Relaxed structures: Pm-3m K3AuO(110) on Imma MgB7(011)

3 cells of K3AuO(110) on 3 of MgB7(011), with [1-10] along [1-11]; the film is strained by +4.7% and −1.4% in the plane and −0.2% along its normal. The learned potential PET-MAD placed the film on the substrate, for up to three pairs of terminations. DFT then relaxed up to 6 Å on each side of the interface, with the rest of the substrate held and the rest of the film rigid, and the same atoms of each slab alone.

The interface (18 Au, 252 B, 54 K, 36 Mg and 18 O atoms), relaxed in r2SCAN+rVV10:
378
Lattice="-2.9772 6.5951 0 -14.8862 -6.5951 0 0 0 53.76" pbc="T T F"
B -12.758 -4.416 6.709
B -11.058 -4.418 6.704
B -9.781 2.179 6.709
B -8.08 2.177 6.704
B -3.826 2.179 6.709
B -2.126 2.177 6.704
B -16.263 0.401 6.754
B -13.506 0.41 6.755
B -10.309 0.401 6.754
B -7.551 0.41 6.755
B -4.354 0.401 6.754
B -1.597 0.41 6.755
Mg -11.886 -2.177 6.852
Mg -5.931 -2.177 6.852
Mg -2.954 4.418 6.852
B -14.888 -0.608 6.994
B -8.934 -0.608 6.994
B -2.979 -0.608 6.994
B -14.885 -6.306 7.285
B -11.908 0.289 7.285
B -5.954 0.289 7.285
B -14.885 1.001 7.629
B -8.931 1.001 7.629
B -2.976 1.001 7.629
B -15.796 -3.606 7.681
B -13.976 -3.606 7.679
B -9.841 -3.606 7.681
B -10.999 2.99 7.679
B -6.864 2.989 7.681
B -5.044 2.99 7.679
B -14.884 -2.066 7.92
B -8.93 -2.066 7.92
B -5.953 4.529 7.92
B -14.887 -4.876 8.503
B -11.91 1.719 8.503
B -5.955 1.719 8.503
B -16.335 -2.499 8.963
B -13.434 -2.501 8.96
B -10.38 -2.499 8.963
B -7.48 -2.501 8.96
B -7.403 4.096 8.963
B -4.503 4.094 8.96
B -11.908 -1.728 9.095
B -5.954 -1.728 9.095
Mg -16.4 -0.088 9.052
Mg -13.374 -0.091 9.051
Mg -10.445 -0.088 9.052
Mg -7.42 -0.091 9.051
Mg -4.491 -0.088 9.052
Mg -1.465 -0.091 9.051
B -2.977 4.867 9.095
B -13.42 -4.229 9.347
B -10.398 -4.228 9.349
B -10.442 2.366 9.347
B -7.421 2.367 9.349
B -4.488 2.366 9.347
B -1.466 2.367 9.349
B -11.908 -5.122 9.395
B -8.931 1.473 9.395
B -2.977 1.473 9.395
B -14.885 -1.788 9.768
B -8.931 -1.788 9.768
B -5.953 4.807 9.768
B -14.886 -4.616 10.343
B -11.908 1.979 10.343
B -5.954 1.979 10.343
B -15.804 -3.074 10.615
B -13.966 -3.074 10.613
B -9.85 -3.074 10.615
B -8.012 -3.074 10.613
B -6.872 3.521 10.615
B -5.034 3.521 10.613
B -11.909 -1.039 10.697
B -5.955 -1.039 10.697
B -14.887 -0.208 10.656
B -8.932 -0.208 10.656
B -2.978 -0.208 10.656
B -2.977 5.556 10.697
B -14.886 -5.957 11.43
B -11.909 0.638 11.43
B -5.955 0.638 11.43
Mg -11.909 -4.718 11.605
B -16.392 -0.431 11.552
B -13.38 -0.431 11.552
B -10.438 -0.431 11.552
B -7.426 -0.431 11.552
B -4.483 -0.431 11.552
B -1.471 -0.431 11.552
Mg -8.932 1.877 11.605
Mg -2.977 1.877 11.605
B -12.836 -2.189 11.702
B -10.982 -2.189 11.702
B -6.881 -2.189 11.702
B -5.027 -2.189 11.702
B -3.904 4.406 11.702
B -2.05 4.406 11.702
B -13.959 -6.11 12.972
B -12.836 0.485 12.972
B -10.982 0.485 12.972
B -6.881 0.485 12.972
B -5.027 0.485 12.972
B -0.927 0.485 12.972
Mg -14.886 -3.581 13.069
Mg -8.932 -3.581 13.069
B -16.392 -1.274 13.122
B -13.38 -1.274 13.122
B -10.438 -1.274 13.122
B -7.426 -1.274 13.122
B -4.483 -1.274 13.122
Mg -5.955 3.014 13.069
B -4.448 5.321 13.122
B -11.909 -2.342 13.244
B -5.955 -2.342 13.244
B -2.977 4.253 13.244
B -14.886 -1.445 13.98
B -8.932 -1.445 13.98
B -11.909 -0.657 13.992
B -5.955 -0.657 13.992
B -5.955 5.15 13.98
B -2.977 5.938 13.992
B -12.836 -5.25 14.079
B -13.959 1.345 14.079
B -9.859 1.345 14.079
B -8.005 1.345 14.079
B -3.904 1.345 14.079
B -2.05 1.345 14.079
B -11.909 -3.718 14.312
B -8.932 2.877 14.312
B -2.977 2.877 14.312
B -14.886 0.075 14.934
B -8.932 0.075 14.934
B -2.977 0.075 14.934
B -13.38 -4.1 15.318
B -10.438 -4.1 15.318
B -10.403 2.495 15.318
B -7.461 2.495 15.318
B -4.448 2.495 15.318
B -1.506 2.495 15.318
B -14.886 -3.226 15.364
B -8.932 -3.226 15.364
B -5.955 3.369 15.364
Mg -16.375 -1.667 15.532
Mg -13.398 -1.667 15.532
Mg -10.42 -1.667 15.532
Mg -7.443 -1.667 15.532
Mg -4.466 -1.667 15.532
Mg -4.466 4.928 15.532
B -13.38 -5.83 15.746
B -11.909 -0.108 15.701
B -5.955 -0.109 15.701
B -13.415 0.765 15.746
B -10.403 0.765 15.746
B -7.461 0.765 15.746
B -4.448 0.765 15.746
B -1.506 0.765 15.746
B -2.977 6.487 15.701
B -11.909 -3.41 16.131
B -8.932 3.185 16.131
B -2.977 3.185 16.131
B -14.886 0.383 16.752
B -8.932 0.383 16.752
B -2.977 0.383 16.752
B -12.836 -4.68 16.985
B -10.982 -4.68 16.985
B -9.859 1.915 16.985
B -8.005 1.915 16.985
B -3.904 1.915 16.985
B -2.05 1.915 16.985
B -14.886 -2.678 17.072
B -8.932 -2.678 17.072
B -11.909 -1.889 17.084
B -5.955 -1.889 17.084
B -5.955 3.917 17.072
B -2.977 4.706 17.084
B -14.886 -0.992 17.82
B -8.932 -0.993 17.82
B -2.977 -0.993 17.82
B -16.357 -2.061 17.942
B -13.415 -2.061 17.942
B -10.403 -2.061 17.942
B -7.461 -2.061 17.942
B -7.426 4.534 17.942
B -4.483 4.534 17.942
Mg -14.886 -6.348 17.996
Mg -11.909 0.247 17.996
Mg -5.955 0.247 17.996
B -15.813 -3.82 18.092
B -13.959 -3.82 18.092
B -9.859 -3.82 18.092
B -10.982 2.775 18.092
B -6.881 2.775 18.092
B -5.027 2.775 18.092
B -15.813 -1.145 19.362
B -13.959 -1.145 19.362
B -9.859 -1.145 19.362
B -8.005 -1.145 19.362
B -3.904 -1.145 19.362
B -5.027 5.45 19.362
Mg -11.909 -5.212 19.459
B -16.357 -2.904 19.512
B -13.415 -2.904 19.512
B -10.403 -2.904 19.512
B -7.461 -2.904 19.512
Mg -8.932 1.384 19.459
Mg -2.977 1.383 19.459
B -7.426 3.691 19.512
B -4.483 3.691 19.512
B -14.886 -3.972 19.634
B -11.909 2.623 19.634
B -5.955 2.623 19.634
B -8.933 -2.34 20.34
B -11.915 -3.076 20.413
B -14.884 -2.324 20.36
B -6.875 -0.264 20.448
B -8.931 3.497 20.398
B -2.968 3.508 20.405
B -5.955 4.282 20.363
B -16.933 -0.265 20.471
B -10.995 -0.254 20.452
B -5.03 -0.261 20.452
B -0.918 -0.265 20.463
B -12.844 -0.243 20.469
B -14.881 -5.322 20.705
B -11.901 1.288 20.694
B -5.965 1.273 20.706
B -11.922 -1.509 21.313
B -5.95 -1.541 21.267
B -2.97 5.052 21.32
B -13.398 -5.677 21.714
B -11.904 -4.749 21.721
B -10.416 0.92 21.678
B -7.44 0.899 21.702
B -4.49 0.892 21.707
B -1.474 0.897 21.7
B -13.379 0.955 21.706
B -8.933 1.796 21.659
B -2.976 1.787 21.706
B -8.939 -1.454 21.823
B -14.882 -1.492 21.921
Mg -13.418 -3.184 22.044
Mg -10.393 -3.184 22.021
Mg -4.52 3.312 21.957
B -5.949 5.021 21.979
Mg -16.368 -3.213 22.066
Mg -7.434 -3.179 22.063
B -16.405 -0.811 22.137
B -13.368 -0.763 22.142
B -10.478 -0.801 22.104
B -7.395 -0.829 22.1
B -4.513 -0.837 22.105
Mg -7.446 3.377 22.051
B -4.41 5.762 22.111
B -14.89 -5.049 22.523
B -11.861 1.577 22.512
B -5.99 1.521 22.564
B -5.978 -1.288 23.098
B -11.931 -1.164 23.16
B -2.934 5.365 23.18
B -6.887 0.245 23.383
B -16.913 0.329 23.37
B -10.982 0.315 23.356
B -5.071 0.259 23.357
B -0.911 0.298 23.355
B -12.805 0.396 23.372
B -8.948 2.188 23.408
B -3.001 2.264 23.444
B -11.885 -4.196 23.471
B -14.876 -3.79 23.761
B -5.977 2.874 23.81
B -8.953 -3.712 23.911
B -8.948 3.836 24.028
B -11.943 -2.556 24.22
B -2.967 3.917 24.247
B -8.109 1.006 24.342
B -3.808 0.987 24.275
B -4.373 2.977 24.295
B -12.789 -5.321 24.371
B -13.297 -3.557 24.376
B -10.53 -3.476 24.358
B -9.791 1.059 24.415
B -2.143 1.075 24.414
B -13.832 1.353 24.435
B -10.297 2.764 24.397
B -7.62 2.839 24.363
B -1.635 2.766 24.416
Mg -5.367 5.22 24.39
Mg -15.355 -2.13 25.241
Mg -10.118 -1.12 25.279
K -5.608 -0.665 26.128
Au -14.712 0.274 26.053
K -14.869 -5.814 26.214
K -9.131 -3.975 26.794
O -15.04 -1.59 27.074
K -3.766 2.35 27.104
K -12.508 -2.308 27.227
O -10.117 -1.28 27.192
K -8.194 0.791 27.331
Au -5.116 5.59 27.456
O -5.778 1.132 27.904
Au -9.491 3.609 28.211
K -16.627 -1.299 29.042
K -6.436 3.148 29.202
K -10.963 0.688 29.378
K -9.317 -2.189 29.536
K -14.781 -4.337 29.593
K -4.87 -0.312 29.604
O -16.926 0.379 30.96
O -11.988 2.326 31.044
K -14.384 1.252 31.137
K -4.564 5.736 31.091
Au -12.794 -1.979 31.169
Au -2.855 2.58 31.164
O -6.925 4.607 31.316
Au -8.039 0.253 31.395
K -9.379 3.467 31.385
K -14.658 -4.733 33.008
K -9.696 -2.535 33.008
K -16.146 -1.436 33.008
K -4.734 -0.337 33.008
K -11.184 0.763 33.008
K -6.222 2.961 33.008
O -15.402 -3.084 34.837
K -12.921 -1.985 34.837
O -10.44 -0.886 34.837
K -7.959 0.213 34.837
Au -14.41 1.312 34.837
O -5.478 1.312 34.837
K -2.997 2.412 34.837
Au -9.448 3.511 34.837
Au -4.486 5.709 34.837
K -14.658 -4.733 36.666
K -9.696 -2.535 36.666
K -16.146 -1.436 36.666
K -4.734 -0.337 36.666
K -11.184 0.763 36.666
K -6.222 2.961 36.666
Au -12.921 -1.985 38.495
O -16.891 0.213 38.495
Au -7.959 0.213 38.495
K -14.41 1.312 38.495
O -11.929 2.411 38.495
Au -2.997 2.412 38.495
K -9.448 3.511 38.495
O -6.967 4.61 38.495
K -4.486 5.709 38.495
K -14.658 -4.733 40.325
K -9.696 -2.535 40.325
K -16.146 -1.436 40.325
K -4.734 -0.337 40.325
K -11.184 0.763 40.325
K -6.222 2.961 40.325
O -15.402 -3.084 42.154
K -12.921 -1.985 42.154
O -10.44 -0.886 42.154
K -7.959 0.213 42.154
Au -14.41 1.312 42.154
O -5.478 1.312 42.154
K -2.997 2.412 42.154
Au -9.448 3.511 42.154
Au -4.486 5.709 42.154
K -16.241 -1.226 43.731
K -11.279 0.972 43.731
K -6.317 3.171 43.731
K -14.742 -4.549 44.202
K -9.78 -2.351 44.202
K -4.818 -0.152 44.202
Au -13.033 -1.754 45.579
Au -8.071 0.445 45.579
Au -3.109 2.643 45.579
K -11.561 -5.001 45.809
K -6.599 -2.803 45.809
K -1.637 -0.605 45.809
O -16.862 0.161 45.802
O -11.9 2.359 45.802
O -6.938 4.557 45.802
K -16.052 -1.658 47.167
K -11.09 0.54 47.167
K -6.128 2.739 47.167

The strained slab of Pm-3m K3AuO(110) alone (18 Au, 54 K and 18 O atoms), relaxed in r2SCAN+rVV10:
90
Lattice="-2.9772 6.5951 0 -14.8862 -6.5951 0 0 0 34.56" pbc="T T F"
K -14.501 -4.701 6.812
K -9.547 -2.491 6.813
K -4.577 -0.302 6.815
O -15.315 -2.896 8.169
K -12.988 -1.459 8.174
O -10.355 -0.688 8.176
K -8.023 0.745 8.171
O -5.39 1.505 8.172
K -3.062 2.942 8.161
Au -11.513 -4.734 8.384
Au -6.55 -2.53 8.386
Au -1.584 -0.337 8.389
K -16.189 -0.953 9.683
K -11.245 1.268 9.66
K -6.267 3.453 9.675
K -14.738 -4.228 10.26
K -9.765 -2.005 10.271
K -4.806 0.18 10.266
O -13.855 -6.136 11.766
O -8.893 -3.934 11.763
O -3.93 -1.737 11.765
K -14.349 1.552 11.816
K -9.383 3.744 11.816
K -4.423 5.943 11.82
Au -12.896 -1.683 11.86
Au -7.92 0.52 11.867
Au -2.966 2.716 11.86
K -14.601 -4.48 13.617
K -9.638 -2.282 13.617
K -16.089 -1.183 13.617
K -4.676 -0.084 13.617
K -11.127 1.015 13.617
K -6.165 3.214 13.617
Au -11.375 -5.03 15.446
O -15.345 -2.832 15.446
Au -6.413 -2.832 15.446
K -12.864 -1.732 15.446
O -10.383 -0.633 15.446
Au -1.451 -0.633 15.446
K -7.902 0.466 15.446
O -5.421 1.565 15.446
K -2.94 2.664 15.446
K -14.601 -4.48 17.275
K -9.638 -2.282 17.275
K -16.089 -1.183 17.275
K -4.676 -0.084 17.275
K -11.127 1.015 17.275
K -6.165 3.214 17.275
O -13.856 -6.129 19.104
K -11.375 -5.03 19.104
O -8.894 -3.931 19.104
K -6.413 -2.832 19.104
Au -12.864 -1.732 19.104
O -3.932 -1.732 19.104
K -1.451 -0.633 19.104
Au -7.902 0.466 19.104
Au -2.94 2.664 19.104
K -14.601 -4.48 20.934
K -9.638 -2.282 20.934
K -16.089 -1.183 20.934
K -4.676 -0.084 20.934
K -11.127 1.015 20.934
K -6.165 3.214 20.934
Au -11.375 -5.03 22.763
O -15.345 -2.832 22.763
Au -6.413 -2.832 22.763
K -12.864 -1.732 22.763
O -10.383 -0.633 22.763
Au -1.451 -0.633 22.763
K -7.902 0.466 22.763
O -5.421 1.565 22.763
K -2.94 2.664 22.763
K -16.184 -0.973 24.34
K -11.222 1.225 24.34
K -6.26 3.424 24.34
K -14.684 -4.296 24.811
K -9.722 -2.098 24.811
K -4.76 0.1 24.811
Au -12.975 -1.501 26.188
Au -8.013 0.698 26.188
Au -3.051 2.896 26.188
K -11.504 -4.748 26.417
K -6.542 -2.55 26.417
K -1.579 -0.352 26.417
O -16.804 0.414 26.411
O -11.842 2.612 26.411
O -6.88 4.81 26.411
K -15.994 -1.405 27.776
K -11.032 0.793 27.776
K -6.07 2.992 27.776
